Relaxed structures from a DFT study of SiH3SiH2 adsorbed on Mo(110) precovered with 5.3 Cl per nm²

They can include metastable forms and reference structures, such as a clean host or a free molecule. Learned potentials proposed many of the starting structures, and made any amorphous part.

A slab (Cl6H5Mo64Si2), relaxed in rev-vdW-DF2 with the first 32 atoms held:
77
Lattice="10.9074 0 0 -3.6358 10.2836 0 0 0 22.5" pbc="T T F"
Mo 0 0 6
Mo 2.727 0 6
Mo 5.454 0 6
Mo 8.181 0 6
Mo -0.909 2.571 6
Mo 1.818 2.571 6
Mo 4.545 2.571 6
Mo 7.272 2.571 6
Mo -1.818 5.142 6
Mo 0.909 5.142 6
Mo 3.636 5.142 6
Mo 6.363 5.142 6
Mo -2.727 7.713 6
Mo 0 7.713 6
Mo 2.727 7.713 6
Mo 5.454 7.713 6
Mo 0.909 1.285 8.226
Mo 3.636 1.285 8.226
Mo 6.363 1.285 8.226
Mo 9.089 1.285 8.226
Mo 0 3.856 8.226
Mo 2.727 3.856 8.226
Mo 5.454 3.856 8.226
Mo 8.181 3.856 8.226
Mo -0.909 6.427 8.226
Mo 1.818 6.427 8.226
Mo 4.545 6.427 8.226
Mo 7.272 6.427 8.226
Mo -1.818 8.998 8.226
Mo 0.909 8.998 8.226
Mo 3.636 8.998 8.226
Mo 6.363 8.998 8.226
Mo 2.727 0.001 10.448
Mo 1.814 2.546 10.434
Mo -0.914 2.586 10.443
Mo 0.907 5.15 10.442
Mo 3.655 5.151 10.438
Mo 2.724 7.717 10.4
Mo 5.433 0.009 10.482
Mo 8.173 0 10.45
Mo 4.534 2.577 10.492
Mo 7.248 2.581 10.495
Mo 6.36 5.144 10.465
Mo 9.066 5.151 10.452
Mo -0.002 7.726 10.485
Mo 5.492 7.736 10.458
Mo 8.175 7.725 10.481
Mo 7.26 10.282 10.504
Mo 0.965 1.267 12.598
Mo 6.387 1.296 12.579
Mo -0.057 3.846 12.615
Mo 2.68 3.828 12.578
Mo 8.216 3.852 12.591
Mo -0.863 6.359 12.632
Mo 4.497 6.44 12.567
Mo 0.984 8.938 12.625
Mo 3.563 8.999 12.611
Mo 6.324 8.999 12.643
Mo 3.543 1.277 12.701
Mo 9.05 1.369 12.711
Mo 1.815 6.437 12.719
Mo 7.238 6.422 12.717
Mo -1.85 9.057 12.709
Mo 5.433 4.003 12.807
H 2.719 3.744 14.421
Si 3.362 5.317 14.491
H -1.071 6.48 14.504
Cl 4.84 9.936 14.544
Cl 5.193 2.106 14.557
Cl -0.201 2.189 14.571
Cl 7.188 4.716 14.635
Cl 7.588 8.139 14.595
Cl -0.253 9.722 14.604
Si 0.517 6.265 14.894
H 0.433 4.988 15.681
H 0.572 7.338 15.942
H 3.491 5.286 15.985

A slab (Cl6H5Mo64Si2), relaxed in rev-vdW-DF2 with the first 32 atoms held:
77
Lattice="10.9074 0 0 -3.6358 10.2836 0 0 0 22.5" pbc="T T F"
Mo 0 0 6
Mo 2.727 0 6
Mo 5.454 0 6
Mo 8.181 0 6
Mo -0.909 2.571 6
Mo 1.818 2.571 6
Mo 4.545 2.571 6
Mo 7.272 2.571 6
Mo -1.818 5.142 6
Mo 0.909 5.142 6
Mo 3.636 5.142 6
Mo 6.363 5.142 6
Mo -2.727 7.713 6
Mo 0 7.713 6
Mo 2.727 7.713 6
Mo 5.454 7.713 6
Mo 0.909 1.285 8.226
Mo 3.636 1.285 8.226
Mo 6.363 1.285 8.226
Mo 9.089 1.285 8.226
Mo 0 3.856 8.226
Mo 2.727 3.856 8.226
Mo 5.454 3.856 8.226
Mo 8.181 3.856 8.226
Mo -0.909 6.427 8.226
Mo 1.818 6.427 8.226
Mo 4.545 6.427 8.226
Mo 7.272 6.427 8.226
Mo -1.818 8.998 8.226
Mo 0.909 8.998 8.226
Mo 3.636 8.998 8.226
Mo 6.363 8.998 8.226
Mo 0.013 0.016 10.446
Mo 1.805 2.56 10.403
Mo 3.643 5.149 10.423
Mo 0.897 5.151 10.439
Mo 0.007 7.705 10.434
Mo 5.466 7.745 10.446
Mo 4.551 10.259 10.441
Mo 4.531 2.576 10.472
Mo 7.252 2.586 10.512
Mo 9.991 2.573 10.459
Mo 9.071 5.131 10.469
Mo 6.355 5.153 10.492
Mo -2.725 7.73 10.462
Mo 2.75 7.736 10.493
Mo -0.909 10.271 10.45
Mo 1.825 10.275 10.494
Mo 0.968 1.237 12.581
Mo 3.627 1.347 12.625
Mo 6.434 1.267 12.59
Mo 9.059 1.307 12.607
Mo -0.031 3.778 12.6
Mo 2.627 3.827 12.572
Mo 7.283 6.385 12.598
Mo -1.732 8.954 12.635
Mo 0.852 9.042 12.644
Mo 8.191 3.867 12.696
Mo -0.94 6.447 12.659
Mo 1.74 6.383 12.668
Mo 4.473 6.453 12.662
Mo 3.626 9.014 12.747
Mo 6.331 9.047 12.654
Mo 5.394 3.941 12.801
H 2.612 3.705 14.429
Cl 5.094 2.092 14.536
Si 3.186 5.284 14.496
H -1.188 6.449 14.514
Cl 9.57 2.802 14.581
Cl 6.961 4.897 14.633
Cl 5.111 8.01 14.584
Cl -2.915 9.927 14.572
Cl 2.123 9.251 14.748
Si 0.422 6.182 14.873
H 0.33 4.893 15.642
H 0.526 7.24 15.929
H 3.416 5.327 15.976

A slab (Cl6H5Mo64Si2), relaxed in rev-vdW-DF2 with the first 32 atoms held:
77
Lattice="10.9074 0 0 -3.6358 10.2836 0 0 0 22.5" pbc="T T F"
Mo 0 0 6
Mo 2.727 0 6
Mo 5.454 0 6
Mo 8.181 0 6
Mo -0.909 2.571 6
Mo 1.818 2.571 6
Mo 4.545 2.571 6
Mo 7.272 2.571 6
Mo -1.818 5.142 6
Mo 0.909 5.142 6
Mo 3.636 5.142 6
Mo 6.363 5.142 6
Mo -2.727 7.713 6
Mo 0 7.713 6
Mo 2.727 7.713 6
Mo 5.454 7.713 6
Mo 0.909 1.285 8.226
Mo 3.636 1.285 8.226
Mo 6.363 1.285 8.226
Mo 9.089 1.285 8.226
Mo 0 3.856 8.226
Mo 2.727 3.856 8.226
Mo 5.454 3.856 8.226
Mo 8.181 3.856 8.226
Mo -0.909 6.427 8.226
Mo 1.818 6.427 8.226
Mo 4.545 6.427 8.226
Mo 7.272 6.427 8.226
Mo -1.818 8.998 8.226
Mo 0.909 8.998 8.226
Mo 3.636 8.998 8.226
Mo 6.363 8.998 8.226
Mo 1.803 2.573 10.392
Mo -1.809 5.127 10.436
Mo 0.911 5.153 10.44
Mo 3.618 5.164 10.419
Mo 0.02 7.7 10.436
Mo 2.74 7.707 10.428
Mo 5.461 7.732 10.443
Mo -0.006 0.025 10.469
Mo 8.174 0.009 10.47
Mo 4.579 2.548 10.51
Mo -0.91 2.589 10.458
Mo 7.287 2.565 10.539
Mo 6.371 5.135 10.492
Mo 8.166 7.716 10.495
Mo -0.91 10.276 10.472
Mo 1.825 10.27 10.483
Mo 0.92 1.239 12.614
Mo 3.552 1.322 12.568
Mo 0.011 3.788 12.56
Mo 2.689 3.816 12.617
Mo 5.358 3.924 12.606
Mo 7.365 6.34 12.615
Mo -1.749 8.953 12.594
Mo 3.641 9.034 12.568
Mo 9.079 1.23 12.654
Mo 8.132 3.878 12.744
Mo -0.909 6.452 12.656
Mo 1.805 6.481 12.69
Mo 4.57 6.483 12.664
Mo 0.941 9.022 12.651
Mo 6.37 8.976 12.728
Mo 6.326 1.258 12.947
H 2.761 3.753 14.477
Si 3.208 5.377 14.489
H -1.136 6.615 14.514
Cl 7.832 0.086 14.645
Cl 4.54 0.372 14.614
Cl 9.695 3.006 14.566
Cl 6.485 3.19 14.646
Cl 6.111 7.191 14.564
Cl -2.893 9.95 14.584
Si 0.497 6.568 14.874
H 0.476 5.401 15.829
H 0.532 7.772 15.773
H 3.505 5.435 15.956

A slab (Cl6H5Mo64Si2), relaxed in rev-vdW-DF2 with the first 32 atoms held:
77
Lattice="10.9074 0 0 -3.6358 10.2836 0 0 0 22.5" pbc="T T F"
Mo 0 0 6
Mo 2.727 0 6
Mo 5.454 0 6
Mo 8.181 0 6
Mo -0.909 2.571 6
Mo 1.818 2.571 6
Mo 4.545 2.571 6
Mo 7.272 2.571 6
Mo -1.818 5.142 6
Mo 0.909 5.142 6
Mo 3.636 5.142 6
Mo 6.363 5.142 6
Mo -2.727 7.713 6
Mo 0 7.713 6
Mo 2.727 7.713 6
Mo 5.454 7.713 6
Mo 0.909 1.285 8.226
Mo 3.636 1.285 8.226
Mo 6.363 1.285 8.226
Mo 9.089 1.285 8.226
Mo 0 3.856 8.226
Mo 2.727 3.856 8.226
Mo 5.454 3.856 8.226
Mo 8.181 3.856 8.226
Mo -0.909 6.427 8.226
Mo 1.818 6.427 8.226
Mo 4.545 6.427 8.226
Mo 7.272 6.427 8.226
Mo -1.818 8.998 8.226
Mo 0.909 8.998 8.226
Mo 3.636 8.998 8.226
Mo 6.363 8.998 8.226
Mo 2.734 0.02 10.44
Mo 7.282 2.535 10.415
Mo 6.335 5.141 10.447
Mo -1.822 5.152 10.436
Mo -2.723 7.71 10.444
Mo 1.848 10.273 10.436
Mo 4.542 10.28 10.444
Mo -0.008 0.02 10.454
Mo -0.901 2.573 10.477
Mo 1.795 2.58 10.514
Mo 4.516 2.58 10.456
Mo 3.628 5.143 10.488
Mo 0.905 5.156 10.488
Mo 0.009 7.731 10.46
Mo 2.744 7.703 10.5
Mo 5.428 7.711 10.46
Mo 3.744 1.173 12.587
Mo 6.29 1.347 12.577
Mo 5.536 3.791 12.575
Mo 8.096 3.896 12.568
Mo 1.833 6.368 12.636
Mo -1.867 9.036 12.598
Mo 0.838 8.987 12.623
Mo 6.332 9.076 12.608
Mo 0.926 1.292 12.706
Mo 9.102 1.314 12.697
Mo -0.034 3.866 12.694
Mo 2.663 3.916 12.722
Mo -0.894 6.39 12.729
Mo 7.258 6.478 12.651
Mo 3.643 8.988 12.724
Mo 4.556 6.456 12.765
H -0.78 5.104 14.115
H 8.173 3.788 14.433
H 6.415 9.296 14.441
H -1.901 9.046 14.464
Cl 7.43 0.633 14.571
Cl 2.63 1.959 14.572
Cl -0.429 2.179 14.613
Cl 4.444 4.604 14.566
Cl 0.637 7.425 14.566
Si 7.625 8.101 14.559
Si 8.407 5.4 14.725
Cl 3.917 7.697 14.825
H 7.612 8.063 16.052

A slab (Cl6H5Mo64Si2), relaxed in rev-vdW-DF2 with the first 32 atoms held:
77
Lattice="10.9074 0 0 -3.6358 10.2836 0 0 0 22.5" pbc="T T F"
Mo 0 0 6
Mo 2.727 0 6
Mo 5.454 0 6
Mo 8.181 0 6
Mo -0.909 2.571 6
Mo 1.818 2.571 6
Mo 4.545 2.571 6
Mo 7.272 2.571 6
Mo -1.818 5.142 6
Mo 0.909 5.142 6
Mo 3.636 5.142 6
Mo 6.363 5.142 6
Mo -2.727 7.713 6
Mo 0 7.713 6
Mo 2.727 7.713 6
Mo 5.454 7.713 6
Mo 0.909 1.285 8.226
Mo 3.636 1.285 8.226
Mo 6.363 1.285 8.226
Mo 9.089 1.285 8.226
Mo 0 3.856 8.226
Mo 2.727 3.856 8.226
Mo 5.454 3.856 8.226
Mo 8.181 3.856 8.226
Mo -0.909 6.427 8.226
Mo 1.818 6.427 8.226
Mo 4.545 6.427 8.226
Mo 7.272 6.427 8.226
Mo -1.818 8.998 8.226
Mo 0.909 8.998 8.226
Mo 3.636 8.998 8.226
Mo 6.363 8.998 8.226
Mo 1.806 2.555 10.4
Mo 0.906 5.148 10.438
Mo 3.645 5.142 10.425
Mo 2.763 7.72 10.44
Mo 5.476 7.718 10.421
Mo 4.55 10.265 10.444
Mo 5.439 0.016 10.473
Mo 4.529 2.579 10.491
Mo 7.251 2.592 10.501
Mo 9.988 2.575 10.463
Mo 9.077 5.138 10.472
Mo 6.358 5.15 10.485
Mo -2.72 7.728 10.454
Mo 0.004 7.724 10.472
Mo -3.624 10.28 10.463
Mo -0.92 10.279 10.494
Mo 6.432 1.25 12.618
Mo 0.93 1.265 12.588
Mo 9.01 1.34 12.596
Mo -0.016 3.802 12.6
Mo 2.642 3.795 12.576
Mo -0.924 6.449 12.648
Mo 7.277 6.407 12.623
Mo 4.516 6.487 12.646
Mo 1.014 8.943 12.609
Mo 3.545 9.066 12.635
Mo 3.565 1.298 12.688
Mo 8.195 3.885 12.695
Mo 1.785 6.423 12.688
Mo 6.374 8.931 12.655
Mo -1.83 9 12.734
Mo 5.426 3.978 12.784
H 2.626 3.679 14.431
Si 3.269 5.236 14.465
H -1.116 6.506 14.521
Cl 5.24 2.121 14.562
Cl 9.58 2.854 14.583
Cl 4.825 8.172 14.553
Cl -0.155 9.705 14.594
Cl -3.256 10.059 14.571
Cl 7.016 4.95 14.654
Si 0.493 6.251 14.872
H 0.409 4.978 15.668
H 3.5 5.301 15.944
H 0.61 7.321 15.919

A slab (Cl6Mo64), relaxed in rev-vdW-DF2 with the first 32 atoms held:
70
Lattice="10.9074 0 0 -3.6358 10.2836 0 0 0 22.5" pbc="T T F"
Mo 0 0 6
Mo 2.727 0 6
Mo 5.454 0 6
Mo 8.181 0 6
Mo -0.909 2.571 6
Mo 1.818 2.571 6
Mo 4.545 2.571 6
Mo 7.272 2.571 6
Mo -1.818 5.142 6
Mo 0.909 5.142 6
Mo 3.636 5.142 6
Mo 6.363 5.142 6
Mo -2.727 7.713 6
Mo 0 7.713 6
Mo 2.727 7.713 6
Mo 5.454 7.713 6
Mo 0.909 1.285 8.226
Mo 3.636 1.285 8.226
Mo 6.363 1.285 8.226
Mo 9.089 1.285 8.226
Mo 0 3.856 8.226
Mo 2.727 3.856 8.226
Mo 5.454 3.856 8.226
Mo 8.181 3.856 8.226
Mo -0.909 6.427 8.226
Mo 1.818 6.427 8.226
Mo 4.545 6.427 8.226
Mo 7.272 6.427 8.226
Mo -1.818 8.998 8.226
Mo 0.909 8.998 8.226
Mo 3.636 8.998 8.226
Mo 6.363 8.998 8.226
Mo -0.006 0.016 10.443
Mo 5.476 -0.001 10.436
Mo 9.077 5.131 10.438
Mo 0.911 5.162 10.447
Mo 2.711 0.011 10.472
Mo -0.89 2.561 10.466
Mo 1.798 2.573 10.501
Mo 4.518 2.583 10.463
Mo 7.286 2.554 10.451
Mo 3.626 5.131 10.456
Mo 6.35 5.147 10.471
Mo -2.727 7.718 10.462
Mo 0.007 7.716 10.46
Mo 2.735 7.707 10.476
Mo 5.437 7.722 10.458
Mo 4.54 10.259 10.477
Mo 3.727 1.181 12.599
Mo 9.115 1.256 12.64
Mo 6.266 1.373 12.607
Mo 5.563 3.811 12.619
Mo -0.045 3.905 12.601
Mo 8.122 3.916 12.606
Mo 1.848 6.382 12.625
Mo 7.375 6.406 12.595
Mo -0.918 6.455 12.639
Mo 6.426 8.945 12.623
Mo -1.918 9.036 12.588
Mo 0.862 8.998 12.613
Mo 0.88 1.285 12.749
Mo 2.651 3.933 12.692
Mo 4.496 6.465 12.665
Mo 3.642 9.019 12.694
Cl 0.567 7.318 14.548
Cl 7.424 0.599 14.572
Cl 2.555 1.988 14.567
Cl -0.574 2.428 14.572
Cl 4.37 4.711 14.556
Cl 5.112 8.035 14.573
